Relaxed structures from a DFT study of the aqueous cleavage of the Si-N bond of Si(SiH3)(NH2)2-NHSiH3 (a cluster model of silicon-rich nitride) by HF; 3 further explicit waters

They can include metastable forms and fragments. Learned potentials proposed many of the starting structures.

The reactants' complex (1 F, 18 H, 3 N, 3 O and 3 Si atoms, singlet), relaxed in B3LYP-D4 in a continuum of water:
28
pbc="F F F"
N 1.823 0.857 1.784
Si 1.282 0.29 0.281
N 0.248 1.556 -0.58
Si 3.093 -0.13 -1.146
N 0.185 -0.992 0.503
Si 0.055 -2.069 1.851
F -1.754 -1.45 -1.467
O -0.754 0.373 -2.942
O -3.384 -0.365 0.179
O -2.035 1.824 1.05
H 1.185 1.073 2.549
H 2.718 1.33 1.894
H -0.095 1.209 -1.511
H 0.744 2.44 -0.746
H 3.886 -1.267 -0.61
H 2.579 -0.497 -2.492
H 3.983 1.054 -1.282
H -0.497 -1.177 -0.258
H -0.463 -1.399 3.074
H -0.888 -3.15 1.472
H 1.368 -2.667 2.205
H -3.534 -1.009 0.887
H -1.158 -0.388 -2.421
H -0.038 -0.022 -3.461
H -2.568 1.037 0.76
H -2.764 -0.822 -0.469
H -2.611 2.589 0.904
H -0.606 1.771 -0.006

The products' complex (1 F, 18 H, 3 N, 3 O and 3 Si atoms, singlet), relaxed in B3LYP-D4 in a continuum of water:
28
pbc="F F F"
N -1.262 -0.205 2.136
Si -0.4 0.555 0.826
N -2.22 0.897 -0.043
Si 0.134 2.848 0.801
N 2.5 -1.163 -1.151
Si 3.461 0.243 -1.532
F 1.126 0.201 1.544
O -1.947 -2.898 1.318
O -1.622 -2.371 -1.452
O -0.079 -0.319 -0.566
H -1.683 -1.998 1.629
H 0.863 -0.627 -0.694
H -0.743 -0.327 3.005
H -2.114 1.331 -0.965
H -0.952 3.737 0.296
H 1.328 3.097 -0.057
H 0.483 3.327 2.169
H 2.332 -1.808 -1.926
H 2.73 1.024 -2.558
H 4.817 -0.067 -2.061
H 3.609 1.036 -0.291
H -2.834 1.51 0.502
H -2.219 0.073 2.348
H -1.905 -2.819 0.341
H -1.079 -1.583 -1.195
H -2.412 -2.003 -1.876
H 2.821 -1.713 -0.351
H -2.733 0.022 -0.195

An intermediate (1 F, 18 H, 3 N, 3 O and 3 Si atoms, singlet), relaxed in B3LYP-D4 in a continuum of water:
28
pbc="F F F"
N -0.827 -1.628 2.026
Si 0.423 -0.439 0.939
N 0.212 -1.553 -0.396
Si 2.181 -0.709 2.48
N -0.693 0.876 1.144
Si -0.522 2.48 0.523
F 1.465 0.588 -0.038
O -0.874 0.882 -3.742
O 1.759 0.871 -2.786
O -2.049 -0.602 -1.768
H -1.744 -1.74 1.58
H -1.003 -1.253 2.964
H -0.452 -2.573 2.162
H 0.926 -1.518 -1.122
H 2.609 0.612 3.024
H 3.377 -1.313 1.826
H 1.847 -1.571 3.651
H -1.545 0.72 1.679
H -1.713 3.244 0.984
H -0.491 2.545 -0.96
H 0.689 3.179 1.027
H -0.016 -2.527 -0.203
H -0.967 0.38 -4.566
H -1.343 0.338 -3.057
H 0.841 0.877 -3.138
H 1.65 0.775 -1.821
H -2.484 0.004 -1.148
H -1.258 -0.946 -1.263

An intermediate (1 F, 18 H, 3 N, 3 O and 3 Si atoms, singlet), relaxed in B3LYP-D4 in a continuum of water:
28
pbc="F F F"
N -0.277 0.29 1.14
Si -0.246 -0.253 -0.782
N -0.156 -0.743 -2.751
Si -2.403 0.66 -1.089
N -0.107 -1.934 -0.372
Si 0.008 -2.825 1.11
F 2.227 2.261 0.578
O 2.454 0.36 2.328
O -0.088 3.255 1.201
O 1.087 0.676 -1.088
H 0.609 0.107 1.644
H 3.032 -0.32 1.952
H -1.036 -0.132 1.685
H -0.894 -1.379 -3.069
H -3.249 0.452 0.12
H -3.112 0.05 -2.249
H -2.339 2.13 -1.33
H -0.097 -2.564 -1.175
H 1.275 -2.56 1.84
H -0.058 -4.266 0.769
H -1.101 -2.488 2.041
H -0.213 0.094 -3.34
H -0.407 1.315 1.212
H 2.471 1.111 1.67
H 0.837 2.978 0.947
H 1.51 1.276 -0.407
H -0.467 3.636 0.395
H 0.74 -1.187 -2.982

An intermediate (1 F, 18 H, 3 N, 3 O and 3 Si atoms, singlet), relaxed in B3LYP-D4 in a continuum of water:
28
pbc="F F F"
N -1.53 -0.074 -0.436
Si 0.191 -0.314 -0.202
N -0.277 -1.081 1.644
Si 1.45 1.388 0.848
N 0.995 -1.813 -0.579
Si 1.699 -2.279 -2.086
F -0.775 0.44 -3.885
O -1.528 1.099 3.247
O -2.386 2.231 0.894
O 0.517 0.391 -1.838
H -0.825 1.642 3.634
H 1.403 0.743 -2.005
H -2.174 -0.723 0.016
H -0.741 -0.381 2.248
H 2.73 1.605 0.11
H 1.815 1.103 2.266
H 0.738 2.699 0.841
H 1.036 -2.533 0.141
H 0.721 -2.372 -3.202
H 2.786 -1.367 -2.53
H 2.287 -3.631 -1.888
H -0.901 -1.894 1.593
H -1.842 0.081 -1.393
H -0.236 0.408 -3.028
H -2.057 1.449 0.363
H -1.821 2.971 0.623
H -1.833 1.605 2.454
H 0.558 -1.392 2.15

An intermediate (1 F, 18 H, 3 N, 3 O and 3 Si atoms, singlet), relaxed in B3LYP-D4 in a continuum of water:
28
pbc="F F F"
N -1.775 1.425 0.838
Si -0.674 -0.003 -0.096
N 0.311 -1.481 -1.02
Si -2.48 -0.256 -1.702
N 0.561 0.076 1.233
Si 0.375 -0.674 2.774
F -1.515 -1.224 0.836
O 2.787 1.007 -1.783
O 3.112 -0.869 0.271
O 0.207 1.224 -0.998
H -2.306 2.027 0.202
H 1.844 1.123 -1.49
H -1.18 2.047 1.394
H 0.341 -1.362 -2.036
H -2.571 -1.639 -2.275
H -2.433 0.641 -2.907
H -3.831 -0.001 -1.106
H 1.03 0.983 1.278
H 1.504 -0.219 3.636
H -0.877 -0.339 3.51
H 0.455 -2.154 2.683
H 1.287 -1.551 -0.708
H -2.452 1.008 1.483
H -0.26 1.545 -1.781
H 3.185 -0.232 -0.475
H 2.273 -0.579 0.707
H 3.209 1.865 -1.627
H -0.126 -2.389 -0.84

An intermediate (1 F, 18 H, 3 N, 3 O and 3 Si atoms, singlet), relaxed in B3LYP-D4 in a continuum of water:
28
pbc="F F F"
N -1.745 0.328 0.022
Si -0.32 -1.019 -0.118
N 0.236 -0.131 -1.772
Si -0.92 -2.073 1.954
N 0.888 0.299 0.797
Si 2.562 -0.234 1.141
F 1.034 -2.062 -0.327
O -1.501 2.737 -1.662
O 0.914 2.413 -0.87
O -1.416 -2.007 -1.037
H -2.643 -0.131 -0.157
H -1.906 3.48 -1.191
H -1.696 1.141 -0.626
H -0.532 -0.099 -2.447
H -0.732 -3.555 1.88
H -2.362 -1.882 2.317
H -0.166 -1.645 3.178
H 0.446 0.589 1.677
H 2.55 -1.477 1.936
H 3.271 -0.391 -0.143
H 3.205 0.844 1.931
H 0.985 -0.665 -2.218
H -1.816 0.732 0.961
H -1.051 -2.877 -1.247
H 0.958 1.202 0.218
H 1.693 2.896 -1.179
H -0.518 2.734 -1.378
H 0.581 0.852 -1.637

An intermediate (1 F, 18 H, 3 N, 3 O and 3 Si atoms, singlet), relaxed in B3LYP-D4 in a continuum of water:
28
pbc="F F F"
N -1.222 -0.344 -0.989
Si 0.01 0.762 -0.251
N -0.806 2.383 -1.141
Si 1.804 2.176 0.563
N 0.953 -0.875 0.578
Si 1.933 -1.895 -0.527
F 1.018 0.538 -1.664
O -1.458 -2.851 0.011
O -2.169 -1.31 2.289
O -1.02 0.943 1.158
H -1.138 -0.407 -2.003
H 0.213 -1.433 1.016
H -2.179 -0.049 -0.79
H -1.771 2.212 -1.439
H 1.569 2.849 1.885
H 3.092 1.433 0.747
H 2.136 3.298 -0.373
H 1.537 -0.569 1.365
H 3.164 -1.15 -0.855
H 1.147 -2.244 -1.721
H 2.292 -3.133 0.208
H -0.835 3.208 -0.534
H -1.373 -1.941 -0.44
H -0.651 1.504 1.854
H -1.785 -0.48 1.917
H -2.009 -1.966 1.577
H -2.171 -3.308 -0.46
H -0.282 2.65 -1.98

An intermediate (1 F, 18 H, 3 N, 3 O and 3 Si atoms, singlet), relaxed in B3LYP-D4 in a continuum of water:
28
pbc="F F F"
N -1.858 -0.462 1.273
Si -0.157 -0.511 1.005
N -0.009 -1.799 2.586
Si 0.727 -2.142 -0.456
N 0.959 0.553 1.812
Si 1.299 2.213 1.469
F -2.399 0.961 -1.528
O 1.211 0.844 -2.508
O -1.172 0.897 -3.85
O -0.344 0.735 -0.364
H 0.423 0.875 -3.111
H -1.306 0.844 -0.883
H -2.343 -1.089 1.908
H -0.554 -2.656 2.445
H 0.721 -3.513 0.134
H 2.138 -1.856 -0.845
H -0.061 -2.211 -1.72
H 1.424 0.206 2.649
H 2.219 2.685 2.538
H 1.979 2.426 0.164
H 0.095 3.083 1.488
H 0.954 -2.097 2.768
H -2.492 -0.052 0.592
H 0.349 0.783 -1.085
H -1.387 0.064 -4.298
H -1.718 0.896 -3.019
H 1.654 1.699 -2.621
H -0.351 -1.375 3.457

An intermediate (1 F, 18 H, 3 N, 3 O and 3 Si atoms, singlet), relaxed in B3LYP-D4 in a continuum of water:
28
pbc="F F F"
N 1.575 -0.071 -0.457
Si 0.353 -0.444 1.05
N -0.021 -2.069 0.195
Si 2.071 -0.506 2.654
N -0.619 0.907 0.627
Si -2.108 1.382 1.372
F -0.776 -0.922 2.283
O 0.164 0.239 -2.792
O -0.04 2.653 -1.864
O -1.499 -1.557 -2.091
H 2.046 0.829 -0.316
H 1.088 -0.003 -1.402
H 2.326 -0.763 -0.551
H -0.524 -2.711 0.815
H 3.392 -0.044 2.145
H 2.244 -1.896 3.162
H 1.699 0.351 3.812
H -0.341 1.5 -0.162
H -3.189 0.373 1.226
H -2.549 2.622 0.68
H -1.968 1.687 2.818
H -0.638 -1.909 -0.654
H 0.594 0.115 -3.65
H -0.859 -0.821 -2.44
H 0.019 1.74 -2.31
H -0.911 2.999 -2.105
H -2.335 -1.108 -1.9
H 0.808 -2.572 -0.144
